Relaxed surfaces of V14Cd3C7 (R3m)

Miller indices refer to the conventional cell with roughly a = 2.9 Å, c = 117.2 Å. A slab's termination, or an adsorbate's site, needn't be the most stable one. Unless it was free, the lattice is the bulk crystal's, which may come from another functional.

A (0001) slab (7 C, 3 Cd and 14 V atoms), relaxed in r2SCAN with the first 18 atoms held:
24
Lattice="2.9045 0 0 -1.4523 2.5154 0 0 0 51.0333" pbc="T T F"
V 0 0 11.887
V 0 1.677 14.131
C 1.452 0.838 15.259
V 0 0 16.392
V 0 1.677 18.619
C 1.452 0.838 19.751
V 0 0 20.88
V 0 1.677 23.125
C 1.452 0.838 24.257
V 0 0 25.346
Cd 0 1.677 27.761
V 0 0 30.177
C 1.452 0.838 31.264
V 0 1.677 32.395
V 0 0 34.646
C 1.452 0.838 35.773
V 0 1.677 36.9
V 0 0 39.15
Cd 0 0 7.26
V 0 1.677 9.664
C 1.452 0.838 10.752
C 1.452 0.838 40.284
V 0 1.677 41.371
Cd 0 0 43.772

A (1 0 -1 13) slab (35 C, 15 Cd and 70 V atoms), relaxed in r2SCAN with the first 79 atoms held:
120
Lattice="2.9045 0 0 -1.4523 40.6554 0 0 0 31.293" pbc="T T F"
V 0 9.172 11.914
C 1.452 5.693 12.012
V 0 21.539 11.954
V 1.452 30.877 11.966
V 0 2.214 12.109
V 1.452 11.535 12.127
V 1.452 23.925 12.16
V 0 33.264 12.172
C 0 25.237 12.665
C 1.452 34.58 12.676
V 0 4.832 13.121
Cd 1.452 14.281 13.103
C 1.452 1.35 13.22
C 0 10.711 13.226
Cd 0 17.1 13.189
V 1.452 26.553 13.169
V 0 35.854 13.192
V 1.452 7.229 13.325
V 1.452 19.623 13.357
V 0 28.924 13.38
Cd 1.452 38.405 13.352
C 0 20.896 13.873
C 1.452 30.239 13.884
V 0 0.527 14.32
V 1.452 9.846 14.337
C 0 6.368 14.435
V 1.452 22.213 14.377
V 0 31.551 14.389
V 1.452 2.889 14.533
V 0 12.209 14.55
V 0 24.599 14.583
V 1.452 33.939 14.595
C 1.452 25.911 15.088
C 0 35.254 15.099
V 1.452 5.507 15.545
Cd 0 14.955 15.526
C 0 2.024 15.644
C 1.452 11.386 15.649
Cd 1.452 17.775 15.612
V 0 27.227 15.592
V 1.452 36.528 15.615
V 0 7.903 15.748
V 0 20.297 15.78
V 1.452 29.598 15.803
Cd 0 39.08 15.775
C 1.452 21.571 16.296
C 0 30.914 16.307
V 1.452 1.201 16.743
V 0 10.52 16.76
V 0 22.887 16.8
V 1.452 32.225 16.812
C 1.452 7.042 16.858
V 0 3.563 16.956
V 1.452 12.884 16.973
V 1.452 25.274 17.006
V 0 34.613 17.018
C 0 26.586 17.512
C 1.452 35.928 17.522
Cd 1.452 15.629 17.95
V 0 6.181 17.968
Cd 0 18.449 18.035
V 1.452 27.902 18.016
V 0 37.202 18.038
C 1.452 2.699 18.067
C 0 12.06 18.073
V 1.452 8.577 18.172
V 1.452 20.972 18.204
V 0 30.272 18.226
Cd 1.452 39.754 18.198
C 0 22.245 18.72
C 1.452 31.588 18.73
V 0 1.875 19.166
V 1.452 11.195 19.184
V 1.452 23.562 19.223
V 0 32.9 19.236
C 0 7.717 19.281
V 1.452 4.238 19.379
V 0 25.948 19.43
V 1.452 35.288 19.441
V 1.452 10.256 7.652
Cd 0 15.863 7.826
Cd 1.452 13.097 7.964
C 0 9.122 8.343
V 1.452 18.31 8.698
C 0 19.625 8.866
V 1.452 8.524 9.574
V 0 10.869 9.56
V 1.452 20.808 9.588
V 0 23.259 9.96
C 1.452 24.609 10.127
Cd 0 13.57 10.609
Cd 1.452 16.278 10.656
C 1.452 10.067 10.812
V 0 25.833 10.782
V 0 18.88 10.87
V 0 6.655 11.078
V 1.452 28.264 11.148
C 0 29.618 11.345
C 1.452 20.189 11.465
C 0 36.621 19.925
C 1.452 27.206 20.051
V 0 28.559 20.25
V 1.452 6.825 20.348
C 0 3.365 20.492
V 1.452 37.91 20.532
V 0 9.198 20.585
V 1.452 30.978 20.607
Cd 0 40.485 20.64
C 0 32.199 21.265
V 1.452 33.546 21.444
V 1.452 2.529 21.714
V 0 4.896 21.78
C 1.452 8.465 21.756
V 0 35.962 21.795
V 0 7.361 22.468
C 1.452 37.132 22.523
V 0 38.45 22.696
C 1.452 4.223 23
Cd 0 0.246 23.287
V 0 3.068 23.644

A (1 0 -1 10) slab (35 C, 15 Cd and 70 V atoms), relaxed in r2SCAN with the first 78 atoms held:
120
Lattice="2.9045 0 0 0 40.0544 0 0 0 31.0258" pbc="T T F"
C 0 0.264 11.534
V 1.452 3.747 11.646
V 0 22.862 11.841
V 0 6.126 11.994
C 1.452 9.608 12.106
V 0 29.813 12.068
Cd 0 13.179 12.199
C 1.452 24.141 12.425
V 1.452 32.184 12.418
Cd 1.452 15.988 12.455
V 1.452 39.431 12.582
V 0 18.496 12.776
V 0 1.721 12.937
C 1.452 5.2 13.05
V 0 25.424 13.008
C 0 33.466 13.001
V 0 8.677 13.163
C 1.452 19.736 13.368
V 1.452 27.778 13.361
V 1.452 11.023 13.518
V 1.452 34.707 13.593
C 0 29.061 13.944
Cd 0 37.244 13.907
C 1.452 0.791 13.994
V 0 21.019 13.951
V 0 4.273 14.106
V 1.452 23.389 14.301
V 1.452 6.653 14.454
V 1.452 30.34 14.528
C 0 10.135 14.566
Cd 1.452 13.705 14.659
Cd 0 16.515 14.915
C 0 24.668 14.885
V 0 32.71 14.878
V 0 39.957 15.041
V 1.452 19.022 15.236
V 1.452 2.248 15.397
C 0 5.726 15.51
V 1.452 25.951 15.467
C 1.452 33.993 15.461
V 1.452 9.204 15.623
C 0 20.262 15.828
V 0 28.304 15.821
V 0 11.55 15.978
V 0 35.233 16.053
V 1.452 21.546 16.41
C 1.452 29.587 16.404
Cd 1.452 37.77 16.367
C 0 1.317 16.453
V 1.452 4.8 16.565
V 0 23.915 16.761
V 0 7.179 16.913
C 1.452 10.661 17.025
V 0 30.866 16.987
Cd 0 14.232 17.119
C 1.452 25.194 17.344
V 1.452 33.237 17.337
Cd 1.452 17.041 17.375
V 1.452 0.429 17.501
V 0 19.549 17.695
V 0 2.774 17.856
V 0 26.477 17.927
C 0 34.519 17.92
C 1.452 6.253 17.969
V 0 9.731 18.082
C 1.452 20.789 18.287
V 1.452 28.831 18.281
V 1.452 12.076 18.437
V 1.452 35.76 18.512
Cd 0 38.297 18.827
C 1.452 1.844 18.913
V 0 22.072 18.87
C 0 30.114 18.863
V 0 5.326 19.025
V 1.452 24.442 19.22
V 1.452 7.706 19.373
V 1.452 31.393 19.447
C 0 11.188 19.485
Cd 0 11.883 7.086
Cd 1.452 14.942 7.127
V 0 17.423 8.042
C 1.452 18.724 8.284
V 0 7.389 8.536
V 1.452 9.829 8.606
V 0 19.87 9.071
C 0 9.008 9.644
Cd 1.452 12.611 9.641
V 1.452 22.312 9.608
V 1.452 5.652 9.694
Cd 0 15.306 9.9
C 0 23.653 9.851
V 1.452 17.887 10.248
C 0 4.547 10.504
V 1.452 24.838 10.575
V 1.452 8.138 10.761
C 0 19.159 10.915
V 0 10.465 10.995
V 0 27.254 11.095
C 1.452 28.594 11.372
V 1.452 20.476 11.478
V 0 33.773 19.806
C 0 25.661 19.916
V 0 0.997 20.012
V 1.452 27 20.194
V 1.452 3.315 20.261
C 1.452 35.081 20.37
C 0 6.905 20.515
V 0 29.409 20.709
V 0 36.345 21.046
V 1.452 5.801 21.326
Cd 1.452 38.91 21.293
C 0 2.44 21.375
C 1.452 30.591 21.436
V 0 31.929 21.684
V 1.452 34.356 22.213
V 1.452 1.618 22.417
V 0 4.059 22.484
C 0 35.497 23.004
V 1.452 36.805 23.218
Cd 0 39.445 23.866

A (10-11) slab (35 C, 15 Cd and 70 V atoms), relaxed in r2SCAN with the first 44 atoms held:
120
Lattice="2.9045 0 0 -1.4523 39.1759 0 0 0 27.0355" pbc="T T F"
C 0 26.728 11.301
C 0 22.224 11.397
Cd 0 16.058 11.529
V 0 11.456 11.628
V 0 6.953 11.724
V 0 2.485 11.82
V 1.452 36.831 11.923
V 1.452 32.366 12.019
V 1.452 27.879 12.115
V 1.452 23.375 12.211
Cd 1.452 18.769 12.31
V 1.452 13.693 12.418
V 1.452 9.224 12.514
V 1.452 4.721 12.61
Cd 1.452 0.087 12.71
V 0 34.628 12.809
V 0 30.124 12.905
V 0 25.636 13.001
V 0 21.172 13.097
C 0 12.623 13.28
C 0 8.116 13.376
C 0 3.608 13.473
C 1.452 35.778 13.623
C 1.452 31.273 13.719
C 1.452 26.782 13.815
C 1.452 22.278 13.912
Cd 1.452 16.112 14.044
V 1.452 11.51 14.142
V 1.452 7.007 14.239
V 1.452 2.538 14.334
V 0 36.885 14.438
V 0 32.42 14.533
V 0 27.932 14.629
V 0 23.429 14.726
Cd 0 18.823 14.824
V 0 13.747 14.933
V 0 9.278 15.029
V 0 4.774 15.125
Cd 0 0.141 15.224
V 1.452 34.682 15.324
V 1.452 30.177 15.42
V 1.452 25.69 15.516
V 1.452 21.225 15.612
C 1.452 12.677 15.795
Cd 1.452 19.024 6.968
Cd 0 39.15 7.437
V 1.452 13.559 7.732
V 1.452 4.798 7.938
V 1.452 9.299 7.863
C 0 12.303 8.11
V 0 34.35 8.148
V 0 21.129 8.222
V 0 29.867 8.237
C 0 8.06 8.262
V 0 25.349 8.322
C 0 3.554 8.354
C 1.452 35.611 8.507
C 1.452 31.113 8.615
Cd 1.452 16.152 8.746
C 1.452 22.305 8.739
C 1.452 26.597 8.692
V 1.452 2.544 9.245
V 1.452 6.98 9.171
V 1.452 11.4 9.173
V 0 36.659 9.353
V 0 32.225 9.479
V 0 27.715 9.552
Cd 0 18.652 9.684
V 0 23.317 9.726
V 0 13.688 9.759
Cd 0 0.031 10.079
V 0 9.203 10.09
V 0 4.708 10.176
V 1.452 34.537 10.379
V 1.452 21.091 10.506
V 1.452 30.019 10.467
V 1.452 25.538 10.568
C 1.452 12.593 10.772
C 1.452 8.046 10.887
C 1.452 3.537 10.974
C 0 35.743 11.125
C 0 31.22 11.227
C 1.452 8.188 15.866
C 1.452 3.654 15.978
C 0 35.841 16.127
C 0 31.311 16.208
C 0 26.834 16.307
C 0 22.318 16.407
V 0 11.516 16.583
V 0 7.037 16.66
Cd 0 16.134 16.74
V 0 2.598 16.982
V 1.452 32.498 16.953
V 1.452 28.034 17.067
V 1.452 36.94 17.085
V 1.452 23.519 17.156
V 1.452 13.667 17.525
V 1.452 4.866 17.572
V 1.452 9.249 17.588
Cd 1.452 18.942 17.6
V 0 34.701 17.772
Cd 1.452 0.2 17.905
V 0 30.335 17.974
V 0 25.831 18.055
V 0 21.411 18.178
C 0 12.658 18.413
C 0 8.169 18.495
C 0 3.971 18.648
V 1.452 11.416 18.832
C 1.452 31.45 18.834
C 1.452 35.642 18.809
V 1.452 6.93 18.899
C 1.452 26.943 18.92
C 1.452 22.443 19.033
V 1.452 2.734 19.055
V 0 32.704 19.19
V 0 36.894 19.165
V 0 28.19 19.295
V 0 23.714 19.386
Cd 1.452 16.309 19.457

A (01-15) slab (35 C, 15 Cd and 70 V atoms), relaxed in r2SCAN with the first 77 atoms held:
120
Lattice="2.9045 0 0 1.4523 39.3907 0 0 0 31.1994" pbc="T T F"
V 2.905 9.894 11.792
V 1.452 3.089 11.907
V 2.905 26.388 11.871
C 1.452 34.298 11.875
V 1.452 19.611 11.989
Cd 2.905 14.471 12.282
V 2.905 30.851 12.349
V 1.452 7.568 12.387
V 1.452 24.051 12.464
C 2.905 1.875 12.62
V 2.905 35.291 12.824
V 1.452 12.012 12.862
C 2.905 20.603 12.939
V 1.452 28.514 12.942
C 2.905 6.358 13.1
V 1.452 0.704 13.338
Cd 1.452 17.061 13.403
C 2.905 25.083 13.418
V 1.452 32.994 13.422
C 2.905 10.841 13.58
V 1.452 5.148 13.814
V 1.452 21.641 13.893
C 2.905 29.55 13.896
Cd 1.452 37.604 13.915
V 1.452 9.627 14.293
V 2.905 2.821 14.408
V 1.452 26.12 14.372
C 2.905 34.03 14.376
V 2.905 19.343 14.49
Cd 1.452 14.204 14.783
V 1.452 30.583 14.85
V 2.905 7.3 14.888
V 2.905 23.783 14.965
C 1.452 1.607 15.122
V 1.452 35.024 15.325
V 2.905 11.744 15.363
C 1.452 20.336 15.44
V 2.905 28.246 15.443
C 1.452 6.09 15.601
V 2.905 0.436 15.839
Cd 2.905 16.793 15.904
C 1.452 24.816 15.919
V 2.905 32.726 15.923
C 1.452 10.573 16.081
V 2.905 4.881 16.315
V 2.905 21.373 16.394
C 1.452 29.283 16.397
Cd 2.905 37.336 16.416
V 2.905 9.359 16.794
V 1.452 2.553 16.909
V 2.905 25.853 16.873
C 1.452 33.762 16.877
V 1.452 19.075 16.991
Cd 2.905 13.936 17.284
V 1.452 7.032 17.389
V 2.905 30.315 17.351
V 1.452 23.515 17.466
C 2.905 1.34 17.623
V 2.905 34.756 17.826
V 1.452 11.477 17.864
C 2.905 20.068 17.941
V 1.452 27.978 17.944
C 2.905 5.823 18.102
V 1.452 0.169 18.341
Cd 1.452 16.525 18.405
C 2.905 24.548 18.42
V 1.452 32.458 18.424
C 2.905 10.306 18.582
V 1.452 4.613 18.816
V 1.452 21.106 18.895
C 2.905 29.015 18.898
Cd 1.452 37.068 18.917
V 1.452 9.091 19.296
V 2.905 2.286 19.41
V 1.452 25.585 19.375
C 2.905 33.495 19.378
V 2.905 18.807 19.492
Cd 2.905 14.958 7.078
Cd 1.452 17.834 7.977
V 1.452 12.568 8.079
C 2.905 11.291 8.431
V 1.452 22.388 9.148
V 1.452 10.236 9.336
V 2.905 19.98 9.47
V 1.452 26.849 9.577
Cd 1.452 14.898 9.753
V 2.905 24.288 10.034
V 2.905 7.875 10.104
V 2.905 12.346 10.284
C 1.452 20.89 10.441
C 1.452 6.567 10.5
V 2.905 28.712 10.595
Cd 2.905 17.385 10.741
C 1.452 25.38 10.893
C 1.452 11.145 11.09
V 2.905 5.452 11.334
C 1.452 29.91 11.295
V 2.905 21.913 11.424
V 2.905 6.733 19.866
V 1.452 30.049 19.86
V 2.905 23.359 20.017
C 1.452 1.044 20.112
C 1.452 19.727 20.256
V 2.905 27.767 20.405
V 1.452 34.456 20.38
C 1.452 5.62 20.701
C 1.452 24.311 20.76
V 2.905 32.178 20.874
V 1.452 39.248 20.92
V 2.905 4.314 21.1
Cd 2.905 36.721 21.433
C 1.452 28.653 21.487
V 1.452 1.962 21.867
C 1.452 33.167 21.889
V 2.905 29.824 22.195
C 2.905 0.911 22.774
V 2.905 34.095 22.839
V 2.905 39.021 23.124
V 1.452 31.674 23.164
Cd 1.452 36.464 24.046

A (01-12) slab (35 C, 15 Cd and 70 V atoms), relaxed in r2SCAN with the first 79 atoms held:
120
Lattice="2.9045 0 0 0 39.2029 0 0 0 31.3523" pbc="T T F"
C 1.452 21.886 11.617
V 0 4.341 11.705
C 1.452 26.387 11.81
V 0 8.841 11.898
C 1.452 30.875 12.002
V 0 13.307 12.089
C 1.452 35.377 12.195
Cd 0 18.38 12.306
C 1.452 3.175 12.494
V 0 22.982 12.503
C 1.452 7.68 12.687
V 0 27.483 12.696
C 1.452 12.184 12.88
V 0 31.967 12.888
V 0 36.429 13.079
V 1.452 20.727 13.246
V 0 2.053 13.286
V 1.452 25.188 13.437
V 0 6.518 13.477
V 1.452 29.672 13.629
V 0 11.018 13.669
V 1.452 34.174 13.822
Cd 0 15.617 13.866
Cd 1.452 38.806 14.02
C 0 21.778 14.13
V 1.452 4.233 14.218
C 0 26.28 14.323
V 1.452 8.734 14.411
C 0 30.768 14.515
V 1.452 13.2 14.602
C 0 35.269 14.708
Cd 1.452 18.272 14.819
C 0 3.068 15.008
V 1.452 22.875 15.016
C 0 7.572 15.2
V 1.452 27.375 15.209
C 0 12.077 15.393
V 1.452 31.859 15.401
V 1.452 36.321 15.592
V 1.452 1.945 15.799
V 0 20.619 15.759
V 0 25.08 15.95
V 1.452 6.41 15.99
V 0 29.565 16.142
V 1.452 10.91 16.183
V 0 34.067 16.335
Cd 1.452 15.509 16.379
Cd 0 38.698 16.533
C 1.452 21.671 16.643
V 0 4.126 16.731
C 1.452 26.172 16.836
V 0 8.626 16.924
C 1.452 30.66 17.028
V 0 13.092 17.115
C 1.452 35.161 17.221
Cd 0 18.164 17.332
C 1.452 2.96 17.521
V 0 22.767 17.529
C 1.452 7.464 17.713
V 0 27.268 17.722
C 1.452 11.969 17.906
V 0 31.752 17.914
V 0 36.214 18.105
V 0 1.837 18.312
V 1.452 20.511 18.272
V 0 6.303 18.503
V 1.452 24.973 18.463
V 0 10.803 18.696
V 1.452 29.457 18.655
V 1.452 33.959 18.848
Cd 0 15.402 18.893
Cd 1.452 38.591 19.046
V 1.452 4.018 19.244
C 0 21.563 19.156
C 0 26.064 19.349
V 1.452 8.519 19.437
C 0 30.553 19.541
V 1.452 12.984 19.628
C 0 35.054 19.734
Cd 0 19.082 6.966
V 0 23.543 7.768
V 1.452 21.159 8.22
Cd 0 15.608 8.532
V 1.452 25.439 8.58
V 0 10.922 8.903
C 0 22.106 9.115
C 0 26.659 9.213
V 1.452 8.944 9.567
V 1.452 13.281 9.564
Cd 1.452 18.458 9.595
C 0 7.665 10.086
V 1.452 23.14 10.075
V 1.452 27.591 10.249
C 0 12.247 10.379
V 0 20.852 10.662
V 0 25.308 10.901
V 1.452 6.621 11.015
V 1.452 11.11 11.218
Cd 1.452 15.718 11.249
V 0 29.716 11.299
C 0 2.825 20.024
V 1.452 27.228 20.051
C 0 11.968 20.245
C 0 7.437 20.329
V 1.452 31.642 20.443
V 1.452 36.075 20.674
V 1.452 6.164 20.807
V 1.452 1.692 20.907
V 0 29.369 21.114
V 0 33.828 21.303
Cd 0 38.404 21.579
V 0 3.857 21.715
C 1.452 30.311 22.145
C 1.452 34.875 22.26
C 1.452 2.864 22.687
V 0 31.535 22.771
V 0 1.607 23.117
V 0 35.859 23.146
V 1.452 33.445 23.611
Cd 1.452 38.305 24.198
